Relaxed surfaces of AlPd4In (Pmc21)

Miller indices refer to the conventional cell with roughly a = 4.1 Å, b = 8.0 Å, c = 5.5 Å. A slab's termination, or an adsorbate's site, needn't be the most stable one. Unless it was free, the lattice is the bulk crystal's, which may come from another functional.

A (010) slab (2 Al, 2 In and 8 Pd atoms), relaxed in RPBE:
12
Lattice="4.2169 0 0 0 5.6606 0 0 0 22.0678" pbc="T T F"
Pd 0 0.427 7.577
In 2.108 4.472 7.887
Pd 2.108 1.85 8.637
Pd 0 3.685 9.553
Al 0 1.152 9.997
Pd 2.108 5.395 10.72
Pd 2.108 2.565 11.348
Al 0 3.982 12.071
Pd 0 0.855 12.515
Pd 2.108 4.681 13.431
In 2.108 1.642 14.181
Pd 0 3.257 14.49

A (010) slab with H added as an adsorbate (4 Al, 1 H, 4 In and 16 Pd atoms), relaxed in RPBE with the first 14 atoms held:
25
Lattice="4.2169 5.6606 0 -4.2169 5.6606 0 0 0 22.0678" pbc="T T F"
Pd 0 0.427 6.327
Pd 0 6.088 6.327
In -2.108 4.472 6.637
In 2.108 4.472 6.637
Pd -2.108 7.511 7.387
Pd 2.108 7.511 7.387
Pd 0 3.685 8.303
Pd 0 9.346 8.303
Al 0 1.152 8.747
Al 0 6.813 8.747
Pd -2.108 5.395 9.47
Pd 2.108 5.395 9.47
Pd -2.108 8.226 10.098
Pd 2.108 8.226 10.098
Al 0.009 3.969 10.829
Al -0.008 9.639 10.818
Pd -0.02 0.859 11.26
Pd -0.008 6.519 11.251
Pd -2.107 4.632 12.175
Pd 2.08 4.762 12.211
In -2.117 7.24 12.898
In 2.092 7.377 12.917
Pd -0.065 8.926 13.234
Pd 0.062 3.253 13.287
H 1.345 4.425 13.725

A (010) slab with H added as an adsorbate (4 Al, 1 H, 4 In and 16 Pd atoms), relaxed in RPBE with the first 14 atoms held:
25
Lattice="4.2169 5.6606 0 -4.2169 5.6606 0 0 0 22.0678" pbc="T T F"
Pd 0 0.427 6.327
Pd 0 6.088 6.327
In -2.108 4.472 6.637
In 2.108 4.472 6.637
Pd -2.108 7.511 7.387
Pd 2.108 7.511 7.387
Pd 0 3.685 8.303
Pd 0 9.346 8.303
Al 0 1.152 8.747
Al 0 6.813 8.747
Pd -2.108 5.395 9.47
Pd 2.108 5.395 9.47
Pd -2.108 8.226 10.098
Pd 2.108 8.226 10.098
Al 0.032 3.976 10.832
Al -0.032 9.636 10.832
Pd -0.003 0.869 11.256
Pd 0.003 6.53 11.256
Pd -2.108 4.537 12.175
Pd 2.108 4.839 12.191
In 2.108 7.451 12.933
In -2.108 7.077 12.953
Pd 0.181 3.236 13.267
Pd -0.181 8.897 13.267
H 2.108 3.884 13.643

A (010) slab with H added as an adsorbate (4 Al, 1 H, 4 In and 16 Pd atoms), relaxed in RPBE with the first 14 atoms held:
25
Lattice="4.2169 5.6606 0 -4.2169 5.6606 0 0 0 22.0678" pbc="T T F"
Pd 0 0.427 6.327
Pd 0 6.088 6.327
In -2.108 4.472 6.637
In 2.108 4.472 6.637
Pd -2.108 7.511 7.387
Pd 2.108 7.511 7.387
Pd 0 3.685 8.303
Pd 0 9.346 8.303
Al 0 1.152 8.747
Al 0 6.813 8.747
Pd -2.108 5.395 9.47
Pd 2.108 5.395 9.47
Pd -2.108 8.226 10.098
Pd 2.108 8.226 10.098
Al 0.022 3.984 10.821
Al 0.004 9.607 10.833
Pd 0.001 0.813 11.239
Pd 0.005 6.523 11.281
Pd -2.06 4.67 12.174
Pd 2.116 4.697 12.192
In -2.128 7.319 12.893
In 2.136 7.334 12.919
Pd 0.015 8.93 13.241
Pd 0 3.311 13.368
H 0.995 2.506 14.445

A (102) slab (8 Al, 8 In and 32 Pd atoms), relaxed in RPBE with the first 24 atoms held:
48
Lattice="8.2277 0 0 0 10.1573 0 0 0 22.0904" pbc="T T F"
In 2.928 3.933 9.52
In 5.299 9.011 9.52
Pd 3.864 1.347 9.59
Pd 5.761 3.879 9.6
Pd 4.364 6.425 9.59
Pd 2.467 8.958 9.6
Pd 6.868 1.11 9.942
Pd 1.359 6.189 9.942
Al 1.199 0.984 10.129
Al 7.029 6.063 10.129
Pd 0.29 3.463 10.22
Pd 7.938 8.541 10.22
Pd 2.467 2.302 11.95
In 5.299 2.355 11.87
Pd 3.864 4.848 11.94
In 2.928 7.434 11.87
Pd 5.761 7.381 11.95
Pd 4.364 9.927 11.94
Pd 6.868 4.612 12.292
Pd 1.359 9.69 12.292
Al 1.199 4.486 12.479
Al 7.029 9.564 12.479
Pd 7.938 1.885 12.57
Pd 0.29 6.964 12.57
In 2.926 0.435 7.032
In 5.302 5.514 7.032
Pd 5.724 0.374 7.339
Pd 4.44 2.928 7.269
Pd 2.503 5.452 7.339
Pd 3.787 8.007 7.269
Pd 1.378 2.602 7.703
Pd 6.849 7.68 7.703
Al 7.069 2.508 7.84
Al 1.159 7.587 7.84
Pd 7.934 5.018 7.886
Pd 0.293 10.097 7.886
Pd 5.784 0.742 14.294
Pd 4.358 3.327 14.297
Pd 2.444 5.821 14.294
Pd 3.87 8.405 14.297
In 3.006 0.859 14.426
In 5.222 5.938 14.426
Al 6.947 3.028 14.595
Pd 1.331 3.099 14.574
Al 1.281 8.106 14.595
Pd 6.897 8.178 14.574
Pd 0.319 0.303 14.789
Pd 7.908 5.382 14.789

A (102) slab (8 Al, 8 In and 32 Pd atoms), relaxed in RPBE with the first 24 atoms held:
48
Lattice="8.2277 0 0 0 10.1573 0 0 0 22.0904" pbc="T T F"
In 2.926 0.435 5.782
In 5.302 5.514 5.782
Pd 4.44 2.928 6.019
Pd 3.787 8.007 6.019
Pd 5.724 0.374 6.089
Pd 2.503 5.452 6.089
Pd 1.378 2.602 6.453
Pd 6.849 7.68 6.453
Al 7.069 2.508 6.59
Pd 7.934 5.018 6.636
Al 1.159 7.587 6.59
Pd 0.293 10.097 6.636
Pd 3.864 1.347 8.34
In 2.928 3.933 8.27
Pd 5.761 3.879 8.35
Pd 4.364 6.425 8.34
Pd 2.467 8.958 8.35
In 5.299 9.011 8.27
Pd 6.868 1.11 8.692
Pd 1.359 6.189 8.692
Al 1.199 0.984 8.879
Al 7.029 6.063 8.879
Pd 0.29 3.463 8.97
Pd 7.938 8.541 8.97
In 5.277 2.35 10.631
In 2.95 7.429 10.631
Pd 2.495 2.269 10.699
Pd 3.865 4.845 10.693
Pd 5.733 7.348 10.699
Pd 4.362 9.924 10.693
Pd 6.817 4.619 11.038
Pd 1.411 9.697 11.038
Pd 7.954 1.868 11.23
Al 1.211 4.502 11.16
Pd 0.273 6.947 11.23
Al 7.016 9.581 11.16
Pd 5.795 0.743 13.02
Pd 2.433 5.822 13.02
Pd 4.379 3.334 13.056
Pd 3.848 8.413 13.056
In 3.017 0.873 13.199
In 5.21 5.952 13.199
Al 6.976 3.016 13.295
Pd 1.331 3.114 13.259
Al 1.252 8.094 13.295
Pd 6.897 8.193 13.259
Pd 0.321 0.32 13.493
Pd 7.906 5.399 13.493

A (102) slab (8 Al, 8 In and 32 Pd atoms), relaxed in RPBE with the first 24 atoms held:
48
Lattice="8.2277 0 0 0 10.1573 0 0 0 22.0904" pbc="T T F"
Pd 0.319 0.303 6.051
Pd 7.908 5.382 6.051
Al 6.947 3.028 6.246
Al 1.281 8.106 6.246
Pd 1.331 3.099 6.267
Pd 6.897 8.178 6.267
In 3.006 0.859 6.415
In 5.222 5.938 6.415
Pd 5.784 0.742 6.546
Pd 4.358 3.327 6.544
Pd 2.444 5.821 6.546
Pd 3.87 8.405 6.544
Pd 7.938 1.885 8.27
Pd 0.29 6.964 8.27
Al 1.199 4.486 8.361
Al 7.029 9.564 8.361
Pd 6.868 4.612 8.548
Pd 1.359 9.69 8.548
Pd 2.467 2.302 8.891
Pd 3.864 4.848 8.901
Pd 5.761 7.381 8.891
Pd 4.364 9.927 8.901
In 5.299 2.355 8.97
In 2.928 7.434 8.97
Pd 0.261 3.414 10.595
Pd 7.967 8.492 10.595
Al 1.255 1 10.777
Pd 6.887 1.006 10.776
Pd 1.341 6.085 10.776
Al 6.973 6.079 10.777
Pd 5.762 3.859 11.238
Pd 2.465 8.938 11.238
Pd 3.891 1.304 11.285
In 2.947 3.868 11.27
Pd 4.336 6.383 11.285
In 5.281 8.947 11.27
Al 7.088 2.422 12.918
Pd 7.942 4.978 12.933
Al 1.14 7.501 12.918
Pd 0.286 10.056 12.933
Pd 1.394 2.567 13.11
Pd 6.834 7.645 13.11
Pd 5.718 0.325 13.439
Pd 2.51 5.404 13.439
Pd 4.459 2.894 13.565
Pd 3.769 7.973 13.565
In 2.919 0.398 13.821
In 5.308 5.477 13.821

A (102) slab with H added as an adsorbate (8 Al, 1 H, 8 In and 32 Pd atoms), relaxed in RPBE with the first 24 atoms held:
49
Lattice="8.2277 0 0 0 10.1573 0 0 0 22.0904" pbc="T T F"
In 2.926 0.435 5.782
In 5.302 5.514 5.782
Pd 4.44 2.928 6.019
Pd 3.787 8.007 6.019
Pd 5.724 0.374 6.089
Pd 2.503 5.452 6.089
Pd 1.378 2.602 6.453
Pd 6.849 7.68 6.453
Al 7.069 2.508 6.59
Pd 7.934 5.018 6.636
Al 1.159 7.587 6.59
Pd 0.293 10.097 6.636
Pd 3.864 1.347 8.34
In 2.928 3.933 8.27
Pd 5.761 3.879 8.35
Pd 4.364 6.425 8.34
Pd 2.467 8.958 8.35
In 5.299 9.011 8.27
Pd 6.868 1.11 8.692
Pd 1.359 6.189 8.692
Al 1.199 0.984 8.879
Al 7.029 6.063 8.879
Pd 0.29 3.463 8.97
Pd 7.938 8.541 8.97
In 5.288 2.34 10.638
In 2.94 7.426 10.632
Pd 2.499 2.268 10.695
Pd 3.853 4.845 10.691
Pd 5.728 7.349 10.71
Pd 4.38 9.925 10.705
Pd 6.806 4.612 11.031
Pd 1.427 9.696 11.039
Pd 7.967 1.862 11.218
Al 1.199 4.492 11.161
Pd 0.256 6.939 11.225
Al 7.027 9.572 11.195
Pd 4.377 3.304 13.046
Pd 2.41 5.797 13.024
Pd 5.761 0.688 13.118
Pd 3.796 8.389 13.065
In 2.979 0.858 13.175
In 5.195 5.932 13.187
Al 6.968 2.969 13.297
Pd 1.319 3.101 13.26
Al 1.219 8.073 13.294
Pd 6.875 8.186 13.319
Pd 0.271 0.304 13.533
Pd 7.888 5.377 13.483
H 6.906 9.757 14.234

A (102) slab with H added as an adsorbate (8 Al, 1 H, 8 In and 32 Pd atoms), relaxed in RPBE with the first 24 atoms held:
49
Lattice="8.2277 0 0 0 10.1573 0 0 0 22.0904" pbc="T T F"
Pd 0.319 0.303 6.051
Pd 7.908 5.382 6.051
Al 6.947 3.028 6.246
Al 1.281 8.106 6.246
Pd 1.331 3.099 6.267
Pd 6.897 8.178 6.267
In 3.006 0.859 6.415
In 5.222 5.938 6.415
Pd 5.784 0.742 6.546
Pd 4.358 3.327 6.544
Pd 2.444 5.821 6.546
Pd 3.87 8.405 6.544
Pd 7.938 1.885 8.27
Pd 0.29 6.964 8.27
Al 1.199 4.486 8.361
Al 7.029 9.564 8.361
Pd 6.868 4.612 8.548
Pd 1.359 9.69 8.548
Pd 2.467 2.302 8.891
Pd 3.864 4.848 8.901
Pd 5.761 7.381 8.891
Pd 4.364 9.927 8.901
In 5.299 2.355 8.97
In 2.928 7.434 8.97
Pd 0.258 3.408 10.616
Pd 7.955 8.488 10.595
Al 1.243 1.002 10.762
Pd 6.875 1.004 10.761
Pd 1.339 6.093 10.784
Al 6.969 6.069 10.775
Pd 2.451 8.95 11.231
Pd 3.889 1.307 11.275
In 2.931 3.868 11.259
Pd 5.75 3.85 11.266
Pd 4.334 6.392 11.273
In 5.272 8.954 11.28
Al 7.1 2.432 12.902
Pd 7.921 5.018 12.934
Al 1.129 7.503 12.919
Pd 0.272 10.108 12.912
Pd 6.827 7.689 13.126
Pd 1.394 2.643 13.223
Pd 5.689 0.393 13.424
Pd 2.526 5.354 13.486
Pd 4.292 2.946 13.626
Pd 3.723 7.968 13.551
In 2.889 0.404 13.81
In 5.309 5.502 13.805
H 2.655 3.672 14.25

A (130) slab (8 Al, 8 In and 32 Pd atoms), relaxed in RPBE:
48
Lattice="5.6606 0 0 0 15.0909 0 0 0 21.7235" pbc="T T F"
In 4.626 11.76 7.146
Pd 4.647 6.56 7.212
In 1.776 6.938 7.278
Pd 3.185 9.337 7.336
Pd 5.418 1.559 7.428
Al 3.928 4.104 7.471
Pd 0.897 4.274 7.469
Pd 3.736 14.365 7.48
Pd 0.419 9.489 7.554
Pd 1.808 12.025 7.637
Pd 2.597 1.864 7.711
Al 1.199 14.531 7.782
Pd 3.141 5.643 9.436
In 4.577 8.239 9.445
Pd 5.416 13.17 9.5
Al 3.87 0.631 9.65
Pd 4.67 3.064 9.635
Pd 3.656 10.862 9.735
Pd 0.342 5.924 9.81
Al 1.046 10.899 9.803
Pd 0.829 0.746 9.899
In 1.748 3.323 9.891
Pd 1.815 8.447 9.859
Pd 2.581 13.479 9.995
Pd 5.411 9.633 11.729
In 4.579 4.698 11.833
Pd 3.66 7.275 11.825
Pd 3.172 2.097 11.913
Al 3.876 12.212 11.921
Pd 4.645 14.665 11.865
Pd 0.826 12.249 11.988
Pd 1.84 4.957 12.089
Al 1.04 7.39 12.074
Pd 2.586 9.942 12.224
Pd 0.31 2.378 12.288
In 1.747 14.873 12.278
Al 4.029 8.581 13.941
Pd 5.427 6.157 14.013
Pd 4.638 11.087 14.086
Pd 0.906 8.746 14.244
Pd 3.249 13.623 14.169
Pd 3.727 3.747 14.255
Al 1.098 3.916 14.252
Pd 2.588 6.462 14.295
In 4.606 1.082 14.446
Pd 0.355 13.775 14.387
Pd 1.817 1.461 14.512
In 1.795 11.352 14.578

A (130) slab with H added as an adsorbate (8 Al, 1 H, 8 In and 32 Pd atoms), relaxed in RPBE with the first 24 atoms held:
49
Lattice="5.6606 0 0 0 15.0909 0 0 0 21.7235" pbc="T T F"
In 4.626 11.76 5.896
Pd 4.647 6.56 5.962
In 1.776 6.938 6.028
Pd 3.185 9.337 6.086
Pd 5.418 1.559 6.178
Al 3.928 4.104 6.221
Pd 0.897 4.274 6.219
Pd 3.736 14.365 6.23
Pd 0.419 9.489 6.304
Pd 1.808 12.025 6.387
Pd 2.597 1.864 6.461
Al 1.199 14.531 6.532
Pd 3.141 5.643 8.186
In 4.577 8.239 8.195
Pd 5.416 13.17 8.25
Al 3.87 0.631 8.4
Pd 4.67 3.064 8.385
Pd 3.656 10.862 8.485
Pd 0.829 0.746 8.649
In 1.748 3.323 8.641
Pd 0.342 5.924 8.56
Pd 1.815 8.447 8.609
Al 1.046 10.899 8.553
Pd 2.581 13.479 8.745
Pd 5.406 9.632 10.473
In 4.586 4.704 10.581
Pd 3.659 7.283 10.577
Pd 4.646 14.658 10.631
Pd 3.188 2.097 10.665
Al 3.865 12.232 10.662
Pd 0.81 12.258 10.733
Pd 1.846 4.973 10.84
Al 1.045 7.403 10.829
Pd 0.335 2.385 11.04
Pd 2.58 9.963 10.973
In 1.759 14.861 11.014
Al 4.029 8.618 12.678
Pd 5.428 6.167 12.759
Pd 4.639 11.159 12.811
Pd 3.698 3.77 12.994
Al 1.101 3.909 12.995
Pd 2.586 6.501 13.042
Pd 0.891 8.786 12.988
Pd 3.269 13.739 13.045
In 4.641 1.141 13.186
Pd 0.412 13.832 13.205
Pd 1.856 1.396 13.284
In 1.817 11.395 13.299
H 1.869 14.638 13.925

A (130) slab with H added as an adsorbate (8 Al, 1 H, 8 In and 32 Pd atoms), relaxed in RPBE with the first 24 atoms held:
49
Lattice="5.6606 0 0 0 15.0909 0 0 0 21.7235" pbc="T T F"
In 4.626 11.76 5.896
Pd 4.647 6.56 5.962
In 1.776 6.938 6.028
Pd 3.185 9.337 6.086
Pd 5.418 1.559 6.178
Al 3.928 4.104 6.221
Pd 0.897 4.274 6.219
Pd 3.736 14.365 6.23
Pd 0.419 9.489 6.304
Pd 1.808 12.025 6.387
Pd 2.597 1.864 6.461
Al 1.199 14.531 6.532
Pd 3.141 5.643 8.186
In 4.577 8.239 8.195
Pd 5.416 13.17 8.25
Al 3.87 0.631 8.4
Pd 4.67 3.064 8.385
Pd 3.656 10.862 8.485
Pd 0.829 0.746 8.649
In 1.748 3.323 8.641
Pd 0.342 5.924 8.56
Pd 1.815 8.447 8.609
Al 1.046 10.899 8.553
Pd 2.581 13.479 8.745
Pd 5.398 9.634 10.482
In 4.594 4.714 10.59
Pd 3.652 7.274 10.587
Pd 4.645 14.658 10.618
Pd 3.177 2.088 10.655
Al 3.861 12.217 10.667
Pd 0.815 12.254 10.739
Pd 1.853 4.959 10.815
Al 1.02 7.388 10.82
Pd 0.313 2.388 11.034
Pd 2.565 9.947 10.97
In 1.743 14.879 11.033
Al 3.964 8.59 12.706
Pd 5.352 6.197 12.824
Pd 4.628 11.09 12.822
Pd 3.247 13.625 12.918
Pd 3.715 3.772 12.988
Al 1.077 3.946 12.983
Pd 0.856 8.756 13.006
Pd 2.502 6.452 13.093
Pd 0.353 13.787 13.141
In 4.597 1.094 13.176
Pd 1.812 1.498 13.26
In 1.783 11.358 13.322
H 0.982 7.112 13.869

A (130) slab with H added as an adsorbate (8 Al, 1 H, 8 In and 32 Pd atoms), relaxed in RPBE with the first 24 atoms held:
49
Lattice="5.6606 0 0 0 15.0909 0 0 0 21.7235" pbc="T T F"
In 4.626 11.76 5.896
Pd 4.647 6.56 5.962
In 1.776 6.938 6.028
Pd 3.185 9.337 6.086
Pd 5.418 1.559 6.178
Al 3.928 4.104 6.221
Pd 0.897 4.274 6.219
Pd 3.736 14.365 6.23
Pd 0.419 9.489 6.304
Pd 1.808 12.025 6.387
Pd 2.597 1.864 6.461
Al 1.199 14.531 6.532
Pd 3.141 5.643 8.186
In 4.577 8.239 8.195
Pd 5.416 13.17 8.25
Al 3.87 0.631 8.4
Pd 4.67 3.064 8.385
Pd 3.656 10.862 8.485
Pd 0.829 0.746 8.649
In 1.748 3.323 8.641
Pd 0.342 5.924 8.56
Pd 1.815 8.447 8.609
Al 1.046 10.899 8.553
Pd 2.581 13.479 8.745
Pd 5.412 9.644 10.491
In 4.579 4.702 10.581
Pd 3.659 7.277 10.573
Al 3.9 12.214 10.641
Pd 4.639 14.672 10.598
Pd 3.178 2.103 10.665
Pd 0.85 12.259 10.73
Pd 1.839 4.96 10.841
Al 1.04 7.393 10.82
Pd 0.314 2.385 11.036
Pd 2.594 9.954 10.98
In 1.742 14.878 11.036
Al 4.031 8.586 12.686
Pd 5.426 6.164 12.757
Pd 4.635 11.126 12.851
Pd 3.719 3.76 13
Al 1.095 3.918 13.004
Pd 2.584 6.475 13.04
Pd 0.897 8.756 12.988
Pd 3.251 13.644 12.955
In 4.614 1.103 13.186
Pd 0.402 13.793 13.212
Pd 1.825 1.458 13.258
In 1.799 11.348 13.317
H 4.654 12.794 13.761

A (130) slab with H added as an adsorbate (8 Al, 1 H, 8 In and 32 Pd atoms), relaxed in RPBE with the first 24 atoms held:
49
Lattice="5.6606 0 0 0 15.0909 0 0 0 21.7235" pbc="T T F"
In 4.626 11.76 5.896
Pd 4.647 6.56 5.962
In 1.776 6.938 6.028
Pd 3.185 9.337 6.086
Pd 5.418 1.559 6.178
Al 3.928 4.104 6.221
Pd 0.897 4.274 6.219
Pd 3.736 14.365 6.23
Pd 0.419 9.489 6.304
Pd 1.808 12.025 6.387
Pd 2.597 1.864 6.461
Al 1.199 14.531 6.532
Pd 3.141 5.643 8.186
In 4.577 8.239 8.195
Pd 5.416 13.17 8.25
Al 3.87 0.631 8.4
Pd 4.67 3.064 8.385
Pd 3.656 10.862 8.485
Pd 0.829 0.746 8.649
In 1.748 3.323 8.641
Pd 0.342 5.924 8.56
Pd 1.815 8.447 8.609
Al 1.046 10.899 8.553
Pd 2.581 13.479 8.745
Pd 5.42 9.628 10.471
Pd 3.175 2.077 10.63
In 4.569 4.679 10.594
Pd 3.665 7.263 10.569
Pd 4.65 14.663 10.613
Pd 0.835 12.248 10.737
Al 3.883 12.21 10.666
Pd 1.841 4.941 10.842
Al 1.037 7.373 10.811
Pd 2.595 9.939 10.972
In 1.748 14.881 11.048
Pd 0.311 2.366 11.054
Al 4.036 8.577 12.681
Pd 5.418 6.151 12.759
Pd 4.658 11.079 12.827
Pd 3.271 13.609 12.909
Al 1.064 3.921 12.995
Pd 2.589 6.458 13.034
Pd 0.909 8.734 12.977
Pd 3.827 3.703 13.085
Pd 0.384 13.748 13.146
In 4.68 1.036 13.204
Pd 1.911 1.489 13.317
In 1.821 11.329 13.328
H 2.438 3.025 14.096
